Relaxed crystal structures

MgCdSn2P4 (I-4), relaxed in r2SCAN+rVV10:
{"group": "I-4", "cell": {"a": 5.898, "c": 11.496}, "sites": [["Mg", "2a", 0, 0, 0], ["Cd", "2c", 0, 0.5, 0.25], ["Sn", "2b", 0, 0, 0.5], ["Sn", "2d", 0, 0.5, 0.75], ["P", "8g", 0.2447, 0.2529, 0.6236]]}

Zn2Sn2As3P (C2), relaxed in r2SCAN+rVV10:
{"group": "C2", "cell": {"a": 12.968, "b": 5.792, "c": 5.775, "beta": 116.44}, "sites": [["Zn", "4c", 0.1206, 0, 0.8604], ["Sn", "4c", 0.1244, 0.4877, 0.3776], ["As", "2a", 0, 0.7662, 0], ["As", "4c", 0.2499, 0.7416, 0.7769], ["P", "2b", 0, 0.2252, 0.5]]}

ZnSnAsP (I212121), relaxed in r2SCAN+rVV10:
{"group": "I2_12_12_1", "cell": {"a": 5.711, "b": 5.744, "c": 11.518}, "sites": [["Zn", "4c", 0, 0.25, 0.1162], ["Sn", "4c", 0, 0.25, 0.6237], ["As", "4a", 0.7798, 0, 0.25], ["P", "4b", 0.25, 0.0173, 0]]}

ZnSnAsP (Cc), relaxed in r2SCAN+rVV10:
{"group": "Cc", "cell": {"a": 8.109, "b": 8.109, "c": 7.032, "beta": 125.21}, "sites": [["Zn", "4a", 0.125, 0.8649, 0], ["Sn", "4a", 0.6127, 0.8782, -0.0003], ["As", "4a", 0.0052, 0.8887, 0.2497], ["P", "4a", 0.9819, 0.3654, 0.2498]]}

MgSnSb2 (I-42d), relaxed in r2SCAN+rVV10:
{"group": "I-42d", "cell": {"a": 6.538, "c": 12.842}, "sites": [["Mg", "4a", 0, 0, 0], ["Sn", "4b", 0, 0, 0.5], ["Sb", "8d", 0.249, 0.25, 0.125]]}
